Relaxed surfaces of Sr4Nb4O11 (P4/mmm)

Miller indices refer to the conventional cell with roughly a = 5.5 Å, c = 7.9 Å. A slab's termination, or an adsorbate's site, needn't be the most stable one. Unless it was free, the lattice is the bulk crystal's, which may come from another functional.

A (001) slab (16 Nb, 44 O and 16 Sr atoms), relaxed in r2SCAN with the first 30 atoms held:
76
Lattice="5.7077 0 0 0 11.4154 0 0 0 31.4269" pbc="T T F"
Nb 0 0 13.705
O 1.428 1.428 13.729
O 4.279 1.428 13.729
Nb 2.854 2.854 13.748
O 1.428 4.279 13.729
O 4.279 4.279 13.729
Nb 0 5.708 13.705
O 1.428 7.136 13.729
O 4.279 7.136 13.729
Nb 2.854 8.562 13.748
O 1.428 9.987 13.729
O 4.279 9.987 13.729
O 0 0 15.713
Sr 2.854 0 15.713
Sr 0 2.854 15.713
O 0 5.708 15.713
Sr 2.854 5.708 15.713
Sr 0 8.562 15.713
Nb 0 0 17.722
O 1.428 1.428 17.698
O 4.279 1.428 17.698
Nb 2.854 2.854 17.679
O 1.428 4.279 17.698
O 4.279 4.279 17.698
Nb 0 5.708 17.722
O 1.428 7.136 17.698
O 4.279 7.136 17.698
Nb 2.854 8.562 17.679
O 1.428 9.987 17.698
O 4.279 9.987 17.698
O 0 11.132 7.732
Sr 0 8.702 7.926
Sr 2.854 11.375 7.962
Nb 0 0.048 9.624
O 1.394 7.137 9.589
O 4.313 7.137 9.589
O 1.459 1.39 9.686
O 4.249 1.39 9.686
Nb 2.854 8.457 9.688
Nb 2.854 2.91 9.789
O 1.428 4.27 9.796
O 4.28 4.27 9.796
Nb 0 5.645 9.766
O 1.43 9.976 9.786
O 4.278 9.976 9.786
Sr 0 2.776 11.647
O 0 0.037 11.704
O 2.854 2.76 11.715
Sr 2.854 5.731 11.685
O 0 5.798 11.689
O 2.854 8.507 11.709
Sr 0 8.622 11.715
Sr 2.854 11.378 11.698
Sr 2.854 0.024 19.742
O 0 0.091 19.738
O 2.854 2.8 19.718
Sr 0 2.914 19.711
O 0 5.745 19.723
Sr 2.854 5.67 19.729
O 2.854 8.468 19.711
Sr 0 8.484 19.779
O 1.43 4.268 21.641
O 4.278 4.268 21.641
Nb 2.854 8.618 21.638
O 1.428 9.978 21.63
O 4.28 9.978 21.63
Nb 2.854 2.749 21.739
O 1.459 7.098 21.741
O 4.249 7.098 21.741
Nb 0 11.353 21.661
O 1.394 1.43 21.838
O 4.313 1.43 21.838
Nb 0 5.755 21.803
Sr 0 2.994 23.5
Sr 2.854 5.667 23.465
O 0 5.425 23.695

A (001) slab (8 Nb, 22 O and 8 Sr atoms), relaxed in r2SCAN with the first 19 atoms held:
38
Lattice="5.7077 0 0 0 5.7077 0 0 0 29.4613" pbc="T T F"
O 0 0 11.707
Sr 2.854 0 11.707
Sr 0 2.854 11.707
O 2.854 2.854 11.707
Nb 0 0 13.705
O 1.428 1.428 13.729
O 4.279 1.428 13.729
Nb 2.854 2.854 13.748
O 1.428 4.279 13.729
O 4.279 4.279 13.729
O 0 0 15.713
Sr 2.854 0 15.713
Sr 0 2.854 15.713
Nb 0 0 17.722
O 1.428 1.428 17.698
O 4.279 1.428 17.698
Nb 2.854 2.854 17.679
O 1.428 4.279 17.698
O 4.279 4.279 17.698
O 0 0 7.668
Sr 2.854 0 7.849
Sr 0 2.854 7.849
Nb 0 0 9.63
O 1.428 1.428 9.671
O 4.28 1.428 9.671
Nb 2.854 2.854 9.703
O 1.428 4.28 9.671
O 4.28 4.28 9.671
O 0 0 19.731
O 2.854 2.854 19.711
Sr 2.854 0 19.84
Sr 0 2.854 19.84
Nb 0 0 21.645
Nb 2.854 2.854 21.631
O 1.428 1.428 21.675
O 4.28 1.428 21.675
O 1.428 4.28 21.675
O 4.28 4.28 21.675

A (111) slab (12 Nb, 33 O and 12 Sr atoms), relaxed in r2SCAN with the first 19 atoms held:
57
Lattice="8.0719 0 0 4.0359 8.9724 0 0 0 25.3296" pbc="T T F"
O 4.036 1.763 11.305
Sr 6.054 6.249 11.305
Sr 10.09 6.249 11.305
O 2.016 3.536 12.197
O 6.056 3.536 12.197
Nb 8.072 3.519 12.189
Nb 4.036 3.557 12.208
O 4.036 8.056 12.212
O 8.072 8.054 12.216
Sr 2.018 0.855 13.107
Sr 6.054 0.855 13.107
O 4.036 5.342 13.107
O 8.072 5.342 13.107
O 4.036 2.627 14.001
O 8.072 2.629 13.998
Nb 4.036 7.126 14.006
O 6.056 7.148 14.016
O 10.088 7.148 14.016
Nb 8.072 7.164 14.025
O 4.036 6.871 7.318
Sr 6.055 8.064 7.901
Sr 10.089 8.064 7.901
O 8.072 3.461 8.053
O 4.036 0.912 8.631
Nb 8.072 5.196 8.612
O 6.019 5.406 8.646
O 10.125 5.406 8.646
Nb 4.036 5.492 8.583
O 8.072 0.585 8.658
Sr 2.064 2.625 9.418
Sr 6.008 2.625 9.418
O 8.072 7.167 9.438
O 4.036 4.457 10.339
O 6.071 8.94 10.446
Nb 8.072 8.939 10.365
O 10.073 8.94 10.446
Nb 8.072 0.134 10.485
O 8.072 4.641 10.51
O 8.072 0.025 14.699
Sr 2.01 4.226 14.886
Sr 6.062 4.226 14.886
O 2.018 1.68 15.699
O 6.054 1.68 15.699
Nb 4.036 1.572 15.866
Nb 8.072 1.645 15.926
O 4.036 6.359 15.869
O 8.072 6.425 15.89
O 4.036 3.511 16.592
Sr 6.006 8.046 16.618
Sr 10.137 8.046 16.618
O 8.072 3.538 16.651
O 4.036 0.273 17.186
O 8.072 0.431 17.329
Nb 4.036 5.201 17.43
Nb 8.072 5.259 17.444
O 6.046 5.43 17.577
O 10.098 5.43 17.577

A (113) slab (20 Nb, 55 O and 20 Sr atoms), relaxed in r2SCAN with the first 35 atoms held:
95
Lattice="8.0719 0 0 4.0359 14.5195 0 0 0 26.5374" pbc="T T F"
O 2.02 5.539 11.614
Nb 4.036 5.549 11.63
O 6.052 5.539 11.614
Nb 8.072 5.526 11.594
O 4.036 12.78 11.581
O 8.072 12.776 11.584
O 4.036 1.057 12.155
O 8.072 1.057 12.155
Sr 6.054 8.317 12.155
Sr 10.09 8.317 12.155
O 4.036 3.858 12.726
O 8.072 3.854 12.729
Nb 4.036 11.108 12.716
O 6.056 11.095 12.696
Nb 8.072 11.084 12.68
O 10.088 11.095 12.696
O 8.072 6.634 13.269
Sr 6.054 13.894 13.269
Sr 10.09 13.894 13.269
O 2.016 2.173 13.841
Nb 4.036 2.16 13.821
O 6.056 2.173 13.841
O 4.036 9.41 13.811
O 8.072 9.414 13.809
Nb 8.072 2.184 13.857
Sr 2.018 4.951 14.382
Sr 6.054 4.951 14.382
O 4.036 12.211 14.382
O 8.072 12.211 14.382
Nb 4.036 7.719 14.908
O 6.052 7.729 14.924
Nb 8.072 7.743 14.944
O 10.092 7.729 14.924
O 4.036 0.489 14.956
O 8.072 0.492 14.954
Sr 2.07 0.839 8.042
O 4.059 7.751 8.034
O 4.039 10.764 8.515
O 2.004 3.448 8.76
O 7.624 13.61 8.782
Nb 4.051 3.529 8.892
Nb 8.039 3.568 8.871
O 6.041 3.654 8.869
Sr 2.072 6.55 8.86
O 8.121 10.854 8.874
Sr 5.973 6.472 8.958
O 8.079 1.637 9.322
Nb 4.053 9.111 9.295
O 3.995 1.683 9.449
O 8.114 5.397 9.408
O 3.962 5.32 9.479
O 6.089 8.992 9.575
O 10.077 8.977 9.578
Sr 6.001 11.841 9.733
Nb 8.074 9.262 9.762
Sr 10.189 11.787 9.752
Nb 8.033 14.397 10.42
O 10.075 14.358 10.425
Nb 12.036 14.515 10.497
O 1.987 0.052 10.633
O 8.069 7.509 10.774
O 4.062 7.424 10.904
O 4.029 10.037 11.098
Sr 6.043 2.612 11.245
Sr 2.008 2.633 11.291
O 4.052 3.563 15.314
Sr 6.004 10.562 15.328
Sr 10.12 10.554 15.346
O 8.053 6.033 15.926
Nb 8.052 13.133 16.148
O 10.076 13.223 16.076
Nb 4.064 13.356 16.08
O 6.06 13.354 16.071
O 4.021 6.196 16.156
O 8.124 8.831 16.687
Sr 6.192 1.581 16.764
Sr 1.805 1.468 17.004
Nb 4.036 4.21 17.097
O 4.019 11.585 17.062
O 2.041 4.546 17.182
O 5.983 4.54 17.191
Nb 8.081 4.493 17.38
Sr 6.11 7.202 17.666
Sr 10.009 7.193 17.662
O 11.901 14.381 17.711
O 3.992 2.51 17.815
Nb 8.022 10.494 17.873
O 8.04 2.759 17.989
O 6.082 9.977 17.986
O 8.134 12.444 18.044
Nb 4.081 9.847 18.073
O 10.026 10.211 18.056
O 8.046 5.926 18.586
O 3.983 8.091 18.661
Sr 10.501 12.661 18.7

A (211) slab (20 Nb, 55 O and 20 Sr atoms), relaxed in r2SCAN with the first 30 atoms held:
95
Lattice="9.8383 0 0 -3.2157 10.9101 0 0 0 27.5734" pbc="T T F"
Nb 4.899 2.998 11.965
Nb 3.318 8.437 11.975
Sr 1.608 2.01 12.572
O 6.527 2.01 12.572
O 0.818 4.728 12.58
O 5.709 4.749 12.567
Sr 0 7.465 12.572
O -0.818 10.202 12.564
O 4.13 10.181 12.577
Nb 8.155 1.022 13.178
Nb 6.52 6.493 13.168
Sr 4.871 0.029 13.788
O 9.791 0.029 13.788
O 9.003 2.749 13.794
O 4.051 2.766 13.784
Sr 3.264 5.484 13.788
O 8.183 5.484 13.788
O 2.476 8.203 13.792
O 7.363 8.219 13.782
Nb 0.007 4.475 14.407
Nb -1.628 9.946 14.398
O 2.397 0.787 14.999
O 7.345 0.766 15.012
Sr 6.527 3.503 15.004
O 0.818 6.219 15.009
O 5.709 6.24 14.996
O 0 8.958 15.004
Sr 4.919 8.958 15.004
Nb 3.209 2.531 15.601
Nb 1.628 7.97 15.611
Sr 0.169 4.823 7.83
O 8.776 2.691 7.873
O -0.426 7.294 7.942
Sr -1.385 9.81 7.888
O 5.772 1.88 8.068
O 6.71 7.86 8.2
Nb 7 3.163 8.531
Nb 5.242 8.972 8.565
O 5.614 10.79 8.695
O 7.614 5.083 8.908
O 0.73 10.473 8.904
Sr 3.476 2.277 8.972
O 2.349 5.443 8.951
Sr 1.643 7.971 9.081
Nb -0.198 1.691 9.367
Nb -1.661 6.953 9.437
O 0.651 3.377 10.019
O 1.564 0.604 10.064
O 4.108 8.632 10.058
Sr 6.424 0.424 10.172
O 5.8 3.444 10.171
O -1.057 8.751 10.199
Sr 4.853 5.832 10.259
O -0.055 6.101 10.333
Nb 1.613 5.005 10.714
Nb -0.049 10.435 10.708
O 3.215 3.913 11.247
O 7.187 6.746 11.225
O 4.114 1.24 11.274
O 9.052 1.226 11.331
O 1.572 9.387 11.348
O 2.54 6.678 11.427
Sr 8.205 4.05 11.49
Sr 6.64 9.546 11.513
Sr -1.73 6.904 16.035
O 2.47 9.734 16.097
Sr -0.14 1.428 16.159
O 4.964 1.587 16.193
O -0.921 4.193 16.191
O 4.06 4.276 16.168
O 3.3 7.05 16.26
O -2.442 9.69 16.267
Nb 4.899 5.994 16.946
Nb 6.464 0.534 16.985
Sr 0.104 10.462 17.27
Sr 1.605 5.077 17.398
O 2.487 2.238 17.492
O 6.503 4.893 17.472
O 0.789 7.728 17.451
O 5.814 7.718 17.451
O 7.391 2.217 17.579
Nb 8.251 3.998 17.968
Nb 6.979 9.168 18.179
O 3.832 5.603 18.505
O -0.775 5.753 18.531
O 2.426 10.816 18.519
Sr 4.705 3.186 18.584
O 1.151 0.082 18.741
O 0.12 3.105 18.674
Sr 2.972 8.349 18.746
Nb -0.461 7.599 19.104
Nb 1.564 1.909 19.152
O -2.2 8.23 19.707
O 0.947 8.122 20.105
O 2.931 2.455 20.185
